Relaxed point defects in Ca4AlSi3 (Imm2)

Each is one defect in a periodic cell, named by the atoms that it adds and removes. Nearby atoms may have rearranged, and its site needn't be the most stable one. Unless it was free, the lattice is the bulk crystal's, which may come from another functional.

One Ca vacancy (Al6Ca23Si18), relaxed in PBEsol:
47
Lattice="6.7251 3.9724 -5.4223 13.4501 0 0 26.9003 -7.9449 -10.8447" pbc="T T T"
Ca 38.12 -3.979 -14.756
Ca 42.58 -3.979 -14.756
Ca 33.625 -3.941 -14.786
Ca 31.395 -6.004 -12.368
Ca 35.855 -6.004 -12.368
Ca 31.468 -1.876 -12.417
Ca 35.783 -1.876 -12.417
Ca 40.35 -5.979 -12.301
Ca 26.9 -1.962 -12.317
Al 33.625 -3.963 -11.583
Al 29.132 -3.964 -11.513
Al 38.119 -3.964 -11.513
Si 24.59 -6.009 -10.093
Si 29.21 -6.009 -10.093
Si 33.625 -5.98 -10.084
Si 24.589 -1.922 -10.12
Si 29.212 -1.922 -10.12
Si 33.625 -1.981 -10.03
Ca 17.922 0.012 -9.35
Ca 22.428 0.012 -9.35
Ca 26.9 -0.032 -9.385
Ca 22.397 -3.965 -9.309
Ca 31.403 -3.965 -9.309
Ca 15.616 -2.077 -7.009
Ca 24.734 -2.077 -7.009
Ca 11.216 2.025 -6.951
Ca 15.684 2.025 -6.951
Ca 20.175 -2.039 -6.939
Ca 20.175 2.042 -6.923
Al 13.45 -0.007 -6.158
Al 17.909 -0.009 -6.172
Al 22.442 -0.009 -6.172
Si 17.906 -3.958 -6.144
Si 22.444 -3.958 -6.144
Si 26.9 -3.96 -5.981
Si 17.933 -2.012 -4.677
Si 22.417 -2.012 -4.677
Si 8.972 2.003 -4.661
Si 13.45 1.999 -4.657
Si 17.928 2.003 -4.661
Si 13.45 -1.972 -4.596
Ca 11.207 -0.003 -3.877
Ca 15.693 -0.003 -3.877
Ca 20.175 -0.007 -3.898
Si 2.259 -0.006 -0.69
Si 6.725 -0.004 -0.684
Si 11.191 -0.006 -0.69

One Al vacancy (Al5Ca24Si18), relaxed in PBEsol:
47
Lattice="6.7251 3.9724 -5.4223 13.4501 0 0 26.9003 -7.9449 -10.8447" pbc="T T T"
Ca 33.625 -3.974 -14.788
Ca 38.126 -3.977 -14.762
Ca 42.575 -3.977 -14.762
Ca 40.35 -6.017 -12.352
Ca 26.9 -1.944 -12.388
Ca 31.404 -6.044 -12.321
Ca 35.847 -6.044 -12.321
Ca 31.396 -1.904 -12.349
Ca 35.855 -1.904 -12.349
Al 29.159 -3.986 -11.578
Al 38.092 -3.986 -11.578
Si 33.625 -5.977 -10.197
Si 33.625 -1.976 -10.241
Si 24.662 -1.959 -10.1
Si 29.139 -1.959 -10.1
Si 24.676 -5.982 -10.04
Si 29.124 -5.982 -10.04
Ca 22.303 -3.963 -9.39
Ca 31.498 -3.963 -9.39
Ca 17.96 0.001 -9.378
Ca 22.391 0.001 -9.378
Ca 26.9 0.006 -9.372
Ca 26.9 -3.946 -9.319
Ca 15.702 -2.022 -6.962
Ca 20.175 -2.035 -6.976
Ca 24.648 -2.022 -6.962
Ca 11.201 2.025 -6.935
Ca 15.699 2.025 -6.935
Ca 20.175 2.044 -6.934
Al 13.45 0.003 -6.179
Al 17.954 0.008 -6.155
Al 22.397 0.008 -6.155
Si 17.935 -3.967 -6.133
Si 22.416 -3.967 -6.133
Si 26.9 -3.915 -6.113
Si 13.45 -1.972 -4.666
Si 17.928 -2.009 -4.667
Si 22.422 -2.009 -4.667
Si 8.954 2.003 -4.612
Si 13.45 1.966 -4.65
Si 17.946 2.003 -4.612
Ca 11.213 -0.008 -3.878
Ca 15.688 -0.008 -3.878
Ca 20.175 -0.027 -3.868
Si 6.725 -0.055 -0.66
Si 2.237 -0.002 -0.648
Si 11.213 -0.002 -0.648

One Si vacancy (Al6Ca24Si17), relaxed in PBEsol:
47
Lattice="6.7251 3.9724 -5.4223 13.4501 0 0 26.9003 -7.9449 -10.8447" pbc="T T T"
Ca 33.625 -3.988 -14.772
Ca 38.112 -3.977 -14.784
Ca 42.588 -3.977 -14.784
Ca 31.385 -6.023 -12.361
Ca 35.865 -6.023 -12.361
Ca 40.35 -6.024 -12.372
Ca 26.9 -1.909 -12.363
Ca 31.426 -1.988 -12.329
Ca 35.824 -1.988 -12.329
Al 29.153 -3.973 -11.59
Al 38.098 -3.973 -11.59
Al 33.625 -4.026 -11.545
Si 24.671 -5.968 -10.056
Si 29.13 -5.968 -10.056
Si 33.625 -6.014 -10.093
Si 33.625 -2.065 -10.054
Si 24.652 -1.978 -10.061
Si 29.148 -1.978 -10.061
Ca 26.9 -3.957 -9.416
Ca 18.056 0.002 -9.396
Ca 22.294 0.002 -9.396
Ca 26.9 0.013 -9.367
Ca 22.416 -3.984 -9.274
Ca 31.384 -3.984 -9.274
Ca 20.175 -2.07 -6.953
Ca 11.2 2.048 -6.952
Ca 15.7 2.048 -6.952
Ca 20.175 2.061 -6.966
Ca 15.667 -1.98 -6.929
Ca 24.683 -1.98 -6.929
Al 17.934 0.003 -6.181
Al 22.417 0.003 -6.181
Al 13.45 0.052 -6.154
Si 17.871 -3.979 -6.09
Si 22.479 -3.979 -6.09
Si 17.917 -1.998 -4.664
Si 22.433 -1.998 -4.664
Si 13.45 -1.925 -4.675
Si 8.967 1.998 -4.659
Si 13.45 2.034 -4.687
Si 17.934 1.998 -4.659
Ca 11.234 0.007 -3.892
Ca 15.666 0.007 -3.892
Ca 20.175 -0.014 -3.896
Si 2.233 0.006 -0.661
Si 6.725 -0.001 -0.705
Si 11.217 0.006 -0.661
